Relaxed point defects in N2GeCd (I-42d)

Each is one defect in a periodic cell, named by the atoms that it adds and removes. Nearby atoms may have rearranged, and its site needn't be the most stable one. Unless it was free, the lattice is the bulk crystal's, which may come from another functional.

Cd in place of one Ge atom (Cd17Ge15N32, charge -1, atomic moments summing to 0.8 μB), relaxed in r2SCAN:
64
Lattice="-9.8402 0 0 0 -9.8402 0 -4.9201 -4.9201 8.6244" pbc="T T T"
Ge -4.912 -9.837 0.007
Cd -2.482 -7.353 0.023
Ge -4.917 -4.919 0
Cd -0.015 0.001 0
Cd -7.343 -2.5 0.056
N -4.023 -8.611 1.107
N -5.808 -6.142 1.084
N -0.9 -6.132 1.086
N -8.94 -3.716 1.092
N -4.028 -3.693 1.08
N -5.804 -1.224 1.103
N -8.728 -8.447 1.207
N -1.084 -1.418 1.201
Cd -7.366 -9.844 2.178
Cd -2.458 -9.849 2.154
Ge -4.922 -7.372 2.174
Ge -9.793 -7.335 2.169
Cd -7.369 -4.931 2.163
Cd -2.467 -4.914 2.152
Ge -9.89 -2.529 2.191
Ge -4.91 -2.465 2.172
N -8.629 -11.418 3.203
N -11.053 -8.272 3.202
N -3.687 -6.462 3.241
N -6.147 -3.371 3.237
N -3.697 -11.412 3.269
N -6.129 -8.26 3.275
N -8.599 -6.431 3.292
N -11.089 -3.433 3.306
Cd -9.834 -9.841 4.259
Cd -4.915 -9.839 4.307
Ge -7.372 -7.367 4.334
Ge -2.445 -7.388 4.284
Cd -9.843 -4.933 4.312
Ge -12.296 -2.474 4.333
Ge -7.396 -2.458 4.287
Cd -4.919 -4.915 4.354
N -6.498 -11.046 5.337
N -11.349 -6.179 5.34
N -8.349 -3.68 5.309
N -11.384 -11.062 5.38
N -8.295 -8.61 5.381
N -3.347 -8.617 5.358
N -6.493 -6.128 5.413
N -3.348 -3.701 5.416
Cd -4.924 -12.282 6.442
Ge -7.385 -9.846 6.445
Cd -4.924 -7.381 6.448
Ge -12.231 -4.942 6.438
Ge -7.434 -4.86 6.435
Cd -9.823 -12.285 6.451
Ge -12.291 -9.833 6.452
Cd -9.84 -7.392 6.468
N -6.308 -13.663 7.394
N -13.34 -6.01 7.413
N -11.037 -13.849 7.531
N -13.532 -10.727 7.515
N -8.615 -10.727 7.538
N -11.064 -8.946 7.543
N -6.143 -8.95 7.513
N -8.63 -5.815 7.527
Cd -12.262 -12.264 8.579
Ge -4.918 -9.843 8.613
Cd -7.413 -7.41 8.574

Ge in place of one N atom (Cd16Ge17N31, charge +3), loosely relaxed in r2SCAN:
64
Lattice="-9.8402 0 0 0 -9.8402 0 -4.9201 -4.9201 8.6244" pbc="T T T"
N -4.064 -8.598 1.047
N -0.967 -6.09 1.028
N -5.801 -1.303 1.036
N -5.859 -6.173 1.054
N -8.929 -3.674 1.057
N -4.025 -3.711 1.064
N -10.515 -1.011 1.2
Cd -2.598 -9.863 2.086
Ge -9.452 -9.426 2.053
Ge -4.939 -7.371 2.142
Cd -7.328 -4.864 2.113
Cd -2.546 -4.902 2.181
Ge -9.801 -2.517 2.19
Ge -4.911 -2.509 2.156
Ge -9.997 -7.007 2.336
Cd -7.025 -10.036 2.417
N -3.693 -11.403 3.215
N -11.07 -8.282 3.17
N -3.697 -6.5 3.228
N -8.565 -6.391 3.228
N -11.105 -3.36 3.188
N -8.623 -11.463 3.318
N -6.136 -8.259 3.268
N -6.142 -3.363 3.263
Ge -7.397 -7.39 4.323
Ge -2.501 -7.395 4.327
Cd -4.939 -4.943 4.319
Cd -9.858 -4.827 4.349
Ge -2.469 -2.463 4.299
Cd -4.865 -9.856 4.363
Ge -7.366 -2.505 4.376
Cd -9.828 -9.925 4.641
N -11.353 -6.174 5.326
N -3.364 -3.709 5.348
N -11.439 -11.12 5.443
N -6.481 -11.042 5.383
N -8.29 -8.588 5.423
N -3.344 -8.637 5.403
N -6.507 -6.154 5.369
N -8.326 -3.691 5.421
Cd -4.905 -12.272 6.398
Cd -4.97 -7.422 6.384
Ge -7.429 -4.955 6.434
Ge -12.284 -4.948 6.382
Cd -9.864 -12.339 6.544
Ge -12.312 -9.864 6.51
Ge -7.38 -9.833 6.487
Cd -9.858 -7.372 6.503
N -6.21 -13.819 7.427
N -13.531 -5.897 7.385
N -8.619 -10.746 7.535
N -11.078 -8.947 7.544
N -11.135 -13.903 7.564
N -13.559 -10.765 7.58
N -6.162 -8.894 7.559
N -8.604 -5.834 7.58
Ge -4.847 -4.806 8.31
Cd -12.335 -12.339 8.596
Cd -7.404 -12.321 8.587
Ge -9.852 -9.857 8.613
Ge -4.921 -9.793 8.605
Cd -12.316 -7.365 8.58
Cd -7.407 -7.385 8.613
Ge -9.864 -4.938 8.617

Ge in place of one N atom (Cd16Ge17N31, charge +5), loosely relaxed in r2SCAN:
64
Lattice="-9.8402 0 0 0 -9.8402 0 -4.9201 -4.9201 8.6244" pbc="T T T"
Ge -9.839 -4.908 0.019
Ge -4.916 -4.927 0.002
N -4.075 -8.578 1.02
N -5.764 -1.297 0.977
N -0.916 -6.169 1.061
N -5.831 -6.132 1.1
N -8.928 -3.685 1.077
N -4.016 -3.709 1.089
N -0.789 -1.034 1.195
Cd -2.694 -9.837 2.131
Ge -4.913 -2.48 2.146
Cd -6.973 -9.851 2.162
Ge -9.54 -9.635 2.219
Ge -4.914 -7.356 2.15
Cd -7.335 -4.878 2.158
Cd -2.515 -4.92 2.177
Ge -9.859 -2.562 2.159
Ge -9.914 -7.104 2.337
N -3.708 -11.41 3.239
N -8.729 -11.234 3.166
N -10.961 -8.417 3.196
N -3.636 -6.535 3.222
N -11.106 -3.365 3.21
N -6.207 -3.279 3.22
N -6.122 -8.242 3.274
N -8.558 -6.404 3.27
Cd -4.935 -4.912 4.244
Ge -7.38 -12.206 4.318
Ge -12.316 -7.436 4.343
Ge -7.365 -7.371 4.346
Cd -9.869 -4.854 4.35
Ge -2.483 -2.466 4.311
Cd -4.898 -9.858 4.351
Cd -9.861 -9.86 4.892
N -11.367 -6.188 5.34
N -3.392 -3.725 5.34
N -8.326 -3.615 5.329
N -6.481 -11.021 5.405
N -3.351 -8.658 5.405
N -6.458 -6.109 5.365
N -11.459 -11.147 5.476
N -8.248 -8.557 5.464
Cd -4.897 -12.279 6.401
Cd -4.953 -7.462 6.355
Ge -12.301 -4.94 6.375
Ge -7.424 -4.875 6.358
Cd -9.842 -12.349 6.537
Ge -12.335 -9.879 6.528
Ge -7.352 -9.819 6.524
Cd -9.858 -7.332 6.519
N -6.175 -13.813 7.463
N -8.611 -10.74 7.54
N -11.058 -8.966 7.524
N -13.48 -5.903 7.486
N -8.573 -5.77 7.512
N -11.15 -13.899 7.55
N -13.564 -10.786 7.604
N -6.139 -8.893 7.604
Ge -5.084 -5.173 8.213
Cd -12.205 -12.248 8.542
Cd -7.406 -12.299 8.617
Cd -12.272 -7.432 8.613
Cd -7.494 -7.405 8.553
Ge -9.84 -4.918 8.565

Ge in place of one N atom (Cd16Ge17N31, charge -1), loosely relaxed in r2SCAN:
64
Lattice="-9.8402 0 0 0 -9.8402 0 -4.9201 -4.9201 8.6244" pbc="T T T"
Cd -2.427 -7.394 0.021
N -5.781 -1.282 1.043
N -0.962 -1.334 1.044
Ge -8.597 -8.604 1.076
N -4.037 -8.612 1.074
N -5.776 -6.103 1.099
N -0.964 -6.054 1.105
N -8.927 -3.693 1.077
N -3.999 -3.689 1.074
Cd -2.427 -9.83 2.121
Ge -4.896 -2.481 2.149
Ge -4.927 -7.378 2.171
Cd -7.399 -4.956 2.154
Cd -2.49 -4.88 2.188
Ge -9.849 -2.488 2.162
Ge -9.897 -7.232 2.269
Cd -7.166 -10.018 2.375
N -3.681 -11.389 3.219
N -3.712 -6.438 3.231
N -6.143 -3.378 3.219
N -8.635 -11.479 3.298
N -11.139 -8.231 3.256
N -11.091 -3.35 3.258
N -6.075 -8.244 3.351
N -8.658 -6.347 3.387
Cd -9.828 -9.802 4.208
Ge -2.47 -12.281 4.325
Ge -7.402 -7.364 4.321
Ge -2.511 -7.348 4.317
Cd -4.941 -4.919 4.339
Ge -7.369 -2.516 4.333
Cd -4.887 -9.886 4.358
Cd -9.902 -4.839 4.409
N -6.468 -11.106 5.395
N -11.392 -11.035 5.373
N -8.294 -8.627 5.38
N -3.369 -8.607 5.36
N -11.422 -6.155 5.382
N -6.496 -6.148 5.393
N -8.284 -3.693 5.419
N -3.374 -3.678 5.394
Cd -9.806 -12.249 6.409
Ge -7.386 -9.863 6.447
Ge -12.293 -9.789 6.439
Cd -4.981 -7.457 6.373
Cd -9.863 -7.384 6.43
Ge -7.427 -4.955 6.461
Ge -12.323 -4.938 6.456
Cd -4.909 -12.341 6.561
N -10.982 -13.902 7.411
N -13.575 -5.95 7.396
N -6.21 -13.91 7.521
N -13.559 -10.664 7.474
N -6.167 -8.953 7.516
N -8.629 -5.867 7.543
N -8.597 -10.752 7.552
N -11.061 -8.929 7.55
Cd -12.076 -12.131 8.384
Ge -4.972 -5.072 8.516
Ge -9.812 -9.823 8.622
Ge -4.928 -9.819 8.614
Cd -12.319 -7.357 8.611
Cd -7.408 -7.425 8.579
Ge -9.844 -4.928 8.602

Ge in place of one N atom (Cd16Ge17N31, charge +2, atomic moments summing to 0.7 μB), relaxed in r2SCAN:
64
Lattice="-9.8402 0 0 0 -9.8402 0 -4.9201 -4.9201 8.6244" pbc="T T T"
Cd -2.443 -7.394 0.027
Ge -4.891 -4.903 0.005
Ge -0.013 -4.894 0.007
Ge -4.921 -0.02 0.013
N -0.94 -1.271 1.031
Ge -8.664 -8.668 1.094
N -4.043 -8.611 1.079
N -5.801 -6.115 1.106
N -0.946 -6.086 1.106
N -8.927 -3.684 1.069
N -3.993 -3.693 1.082
N -5.795 -1.284 1.061
Cd -2.443 -9.827 2.12
Ge -9.848 -2.469 2.129
Ge -4.918 -7.372 2.163
Cd -7.377 -4.903 2.155
Cd -2.496 -4.881 2.201
Ge -4.887 -2.485 2.163
Ge -9.902 -7.132 2.344
Cd -7.071 -10.031 2.464
N -8.635 -11.398 3.237
N -3.67 -11.382 3.221
N -11.069 -8.262 3.244
N -3.695 -6.476 3.239
N -6.143 -3.36 3.235
N -11.079 -3.327 3.228
N -6.127 -8.235 3.31
N -8.618 -6.316 3.381
Ge -2.463 -12.285 4.318
Cd -9.86 -9.835 4.326
Ge -2.479 -7.373 4.32
Cd -4.942 -4.928 4.318
Ge -7.381 -2.485 4.312
Cd -4.861 -9.874 4.351
Ge -7.413 -7.347 4.356
Cd -9.906 -4.815 4.377
N -11.393 -11.089 5.432
N -6.489 -11.062 5.356
N -8.301 -8.615 5.394
N -3.341 -8.643 5.361
N -11.384 -6.159 5.368
N -6.488 -6.136 5.402
N -8.307 -3.672 5.391
N -3.373 -3.688 5.377
Cd -4.986 -7.498 6.339
Cd -4.948 -12.315 6.435
Ge -12.342 -4.966 6.412
Ge -7.432 -4.926 6.44
Cd -9.788 -12.291 6.453
Ge -7.395 -9.856 6.459
Ge -12.287 -9.821 6.467
Cd -9.863 -7.389 6.46
N -13.567 -5.993 7.353
N -11.106 -13.913 7.534
N -6.195 -13.867 7.493
N -13.562 -10.748 7.536
N -6.159 -8.96 7.527
N -8.642 -5.823 7.53
N -8.6 -10.759 7.564
N -11.068 -8.945 7.563
Cd -12.021 -12.103 8.328
Ge -5.006 -5.14 8.376
Cd -12.306 -7.371 8.607
Cd -7.419 -7.413 8.569

Ge in place of one N atom (Cd16Ge17N31, charge +4, atomic moments summing to 0.7 μB), loosely relaxed in r2SCAN:
64
Lattice="-9.8402 0 0 0 -9.8402 0 -4.9201 -4.9201 8.6244" pbc="T T T"
N -4.071 -8.584 1.025
N -0.944 -6.134 1.047
N -5.775 -1.306 0.99
N -5.845 -6.151 1.069
N -8.927 -3.688 1.062
N -4.015 -3.711 1.071
N -0.736 -1.02 1.213
Cd -2.66 -9.853 2.1
Ge -4.923 -7.359 2.14
Cd -7.334 -4.877 2.137
Ge -4.911 -2.496 2.145
Cd -6.982 -9.919 2.242
Cd -2.526 -4.916 2.178
Ge -9.84 -2.555 2.16
Ge -9.52 -9.6 2.261
Ge -9.938 -7.094 2.303
N -3.704 -11.408 3.227
N -8.678 -11.338 3.219
N -11.029 -8.356 3.18
N -3.665 -6.519 3.224
N -8.57 -6.407 3.242
N -11.103 -3.369 3.203
N -6.181 -3.315 3.232
N -6.131 -8.246 3.262
Ge -7.379 -12.26 4.332
Ge -7.381 -7.375 4.327
Ge -2.486 -7.42 4.334
Cd -9.86 -4.856 4.347
Cd -4.939 -4.924 4.273
Ge -2.48 -2.47 4.302
Cd -4.886 -9.849 4.355
Cd -9.855 -9.886 4.859
N -11.363 -6.183 5.335
N -3.381 -3.721 5.34
N -6.482 -11.026 5.387
N -8.262 -8.565 5.446
N -3.355 -8.644 5.407
N -6.481 -6.129 5.357
N -8.317 -3.65 5.362
N -11.462 -11.144 5.47
Cd -4.907 -12.281 6.391
Cd -4.965 -7.419 6.383
Ge -12.3 -4.95 6.38
Ge -7.407 -4.907 6.396
Cd -9.849 -12.361 6.54
Ge -12.337 -9.872 6.522
Ge -7.356 -9.822 6.505
Cd -9.856 -7.339 6.516
N -13.516 -5.9 7.437
N -6.184 -13.812 7.455
N -8.619 -10.74 7.523
N -11.068 -8.957 7.524
N -8.579 -5.795 7.539
N -11.144 -13.903 7.553
N -13.569 -10.783 7.591
N -6.148 -8.891 7.584
Ge -4.906 -4.912 8.341
Cd -12.275 -12.298 8.569
Cd -7.405 -12.308 8.59
Ge -9.844 -9.85 8.614
Ge -4.924 -9.817 8.623
Cd -12.299 -7.4 8.585
Cd -7.442 -7.384 8.583
Ge -9.847 -4.926 8.58

Ge in place of one Cd atom (Cd15Ge17N32, charge +2), relaxed in r2SCAN:
64
Lattice="-9.8402 0 0 0 -9.8402 0 -4.9201 -4.9201 8.6244" pbc="T T T"
Cd -7.354 -7.369 0.006
Cd -2.478 -2.473 0.006
Ge -4.916 -4.92 0.059
N -8.917 -8.636 1.028
N -0.918 -1.202 1.029
N -4.011 -8.612 1.078
N -5.821 -6.151 1.133
N -0.891 -6.188 1.088
N -8.944 -3.653 1.089
N -4.014 -3.69 1.134
N -5.827 -1.231 1.076
Cd -7.362 -9.841 2.106
Cd -2.473 -9.84 2.11
Ge -9.788 -7.429 2.125
Ge -9.886 -2.414 2.124
Ge -4.911 -7.402 2.181
Cd -7.387 -4.903 2.163
Cd -2.448 -4.939 2.164
Ge -4.926 -2.441 2.18
N -3.68 -11.362 3.247
N -6.157 -8.319 3.248
N -8.619 -6.492 3.205
N -3.625 -6.539 3.246
N -11.058 -3.347 3.205
N -6.212 -3.301 3.245
N -8.787 -11.203 3.357
N -10.883 -8.479 3.363
Ge -12.247 -12.254 4.263
Ge -9.834 -9.842 4.305
Cd -4.918 -9.84 4.341
Ge -7.426 -7.424 4.264
Cd -9.838 -4.92 4.27
Cd -4.916 -4.919 4.309
Ge -7.419 -12.254 4.354
Ge -12.254 -7.428 4.352
N -11.197 -10.883 5.255
N -8.476 -8.795 5.26
N -6.488 -11.061 5.411
N -3.345 -8.621 5.409
N -11.36 -6.158 5.369
N -6.538 -6.216 5.37
N -8.316 -3.685 5.37
N -3.295 -3.625 5.371
Cd -4.897 -12.292 6.449
Cd -4.936 -7.39 6.449
Ge -12.276 -4.912 6.436
Ge -7.398 -4.932 6.436
Cd -9.838 -12.317 6.502
Ge -7.422 -9.891 6.493
Ge -12.251 -9.792 6.492
Cd -9.837 -7.364 6.505
N -11.064 -13.853 7.539
N -6.146 -13.859 7.481
N -13.491 -10.732 7.529
N -6.182 -8.95 7.529
N -13.528 -5.823 7.481
N -8.609 -5.828 7.541
N -8.636 -10.76 7.585
N -11.04 -8.92 7.587
Cd -7.367 -12.324 8.603
Ge -14.755 -9.842 8.623
Cd -12.31 -7.358 8.606
Ge -9.836 -4.92 8.621
Ge -4.916 -4.921 8.558

One Cd vacancy (Cd31Ge32N64, charge -2), relaxed in r2SCAN:
127
Lattice="0 -9.8402 -8.6244 -9.8402 0 -8.6244 9.8402 0 -8.6244" pbc="T T T"
Ge -0.015 -7.389 -23.674
Cd 2.339 -9.827 -23.575
N -1.248 -8.229 -22.63
Cd 0.002 -4.934 -21.557
Ge 2.469 -7.378 -21.544
N -3.376 -8.593 -20.484
N 1.611 -8.596 -20.497
N -1.569 -6.139 -20.48
Cd -0.014 -7.503 -19.554
Ge 2.451 -9.824 -19.447
Ge 7.381 -9.839 -19.4
Cd -4.919 -7.388 -19.405
Cd 4.911 -7.38 -19.397
Ge 2.456 -4.918 -19.398
Cd -0.001 -2.462 -19.392
N 1.203 -5.851 -18.373
N -1.245 -8.951 -18.329
N 3.71 -8.954 -18.324
N -6.16 -8.934 -18.318
N -3.693 -5.821 -18.327
N -1.235 -4.018 -18.321
Cd -2.452 -7.393 -17.277
Cd 2.445 -7.391 -17.299
Ge 0.006 -4.94 -17.267
Ge 4.939 -9.833 -17.23
Cd -7.393 -7.388 -17.226
Cd 7.392 -7.395 -17.203
Cd -2.447 -2.453 -17.227
Cd 2.448 -2.445 -17.202
Ge 0 0 -17.23
N -8.952 -8.593 -16.17
N -4.018 -8.603 -16.178
N 0.9 -8.611 -16.173
N -0.906 -6.162 -16.181
N 4.007 -6.162 -16.188
N -5.82 -6.149 -16.173
N -4.02 -3.691 -16.173
N 0.884 -3.709 -16.175
N -0.889 -1.247 -16.17
N 5.85 -8.635 -16.125
Cd -2.462 -9.838 -15.111
Ge -4.917 -7.38 -15.095
Ge 0.001 -7.381 -15.097
Ge 4.918 -7.384 -15.098
Cd -2.452 -4.919 -15.099
Cd 2.46 -4.909 -15.105
Ge 0.015 -2.45 -15.049
Cd -2.339 -0.013 -14.951
N -6.14 -8.27 -14.019
N -1.229 -8.287 -14.016
N 3.68 -8.286 -14.018
N -8.591 -6.463 -14.015
N -3.678 -6.479 -14.022
N 1.228 -6.474 -14.015
N 6.116 -6.456 -14.011
N -6.162 -3.36 -14.022
N -1.25 -3.376 -14.015
N 3.724 -3.384 -14.01
N -3.7 -1.569 -14.019
N 1.247 -1.611 -14.005
Ge 7.379 -7.372 -12.953
Ge 2.461 -2.467 -12.953
Cd 4.933 -9.839 -12.946
Ge -2.459 -7.383 -12.934
Ge 2.456 -7.381 -12.938
Cd -4.92 -4.92 -12.95
Cd -0.002 -4.906 -12.932
Cd 4.92 -4.92 -12.928
Ge -2.469 -2.461 -12.92
Cd 4.907 -0.002 -12.946
N -3.365 -8.614 -11.859
N 1.553 -8.612 -11.857
N -1.556 -6.158 -11.855
N 3.359 -6.159 -11.852
N -6.456 -6.115 -11.863
N -8.285 -3.682 -11.855
N -3.385 -3.725 -11.863
N 1.569 -3.701 -11.855
N 6.48 -3.681 -11.853
N -6.476 -1.226 -11.859
N -1.611 -1.245 -11.872
N 3.376 -1.247 -11.859
Cd 0.014 -2.338 -10.93
Cd 0.001 -7.378 -10.767
Ge -2.456 -4.922 -10.774
Ge 2.459 -4.923 -10.778
Ge 7.381 -4.917 -10.778
Cd -4.911 -2.46 -10.773
Cd 4.919 -2.452 -10.781
Ge -7.381 -0.001 -10.775
Ge -2.451 -0.015 -10.822
N -1.227 -8.939 -9.701
N -3.68 -5.833 -9.685
N 1.235 -5.822 -9.696
N -6.161 -4.007 -9.685
N -1.203 -3.989 -9.749
N 3.693 -4.019 -9.703
N -8.614 -0.901 -9.701
N -3.711 -0.886 -9.699
N 1.245 -0.889 -9.704
N 6.16 -0.906 -9.694
Cd -2.445 -2.449 -8.674
Cd 2.452 -2.447 -8.653
Ge -4.92 -4.92 -8.623
Ge -0.007 -4.9 -8.642
Ge 4.92 -4.92 -8.624
Ge -4.939 -0.006 -8.606
Ge 0 0 -8.642
N -0.885 -6.131 -7.551
N -4.008 -3.678 -7.563
N 0.905 -3.678 -7.556
N 4.018 -1.237 -7.554
N -5.851 -1.204 -7.501
N -0.901 -1.228 -7.549
Cd -2.46 -4.931 -6.481
Cd 2.452 -4.921 -6.475
Ge -4.918 -2.455 -6.473
Ge -0.001 -2.459 -6.472
Ge 4.917 -2.459 -6.47
Cd 2.462 -0.001 -6.487
N -1.228 -3.365 -5.39
N -3.68 -1.554 -5.395
N 1.229 -1.553 -5.392
Ge -2.457 -2.458 -4.313
Ge 2.459 -2.456 -4.31
Cd 0 0 -4.314
N -1.554 -1.227 -3.233
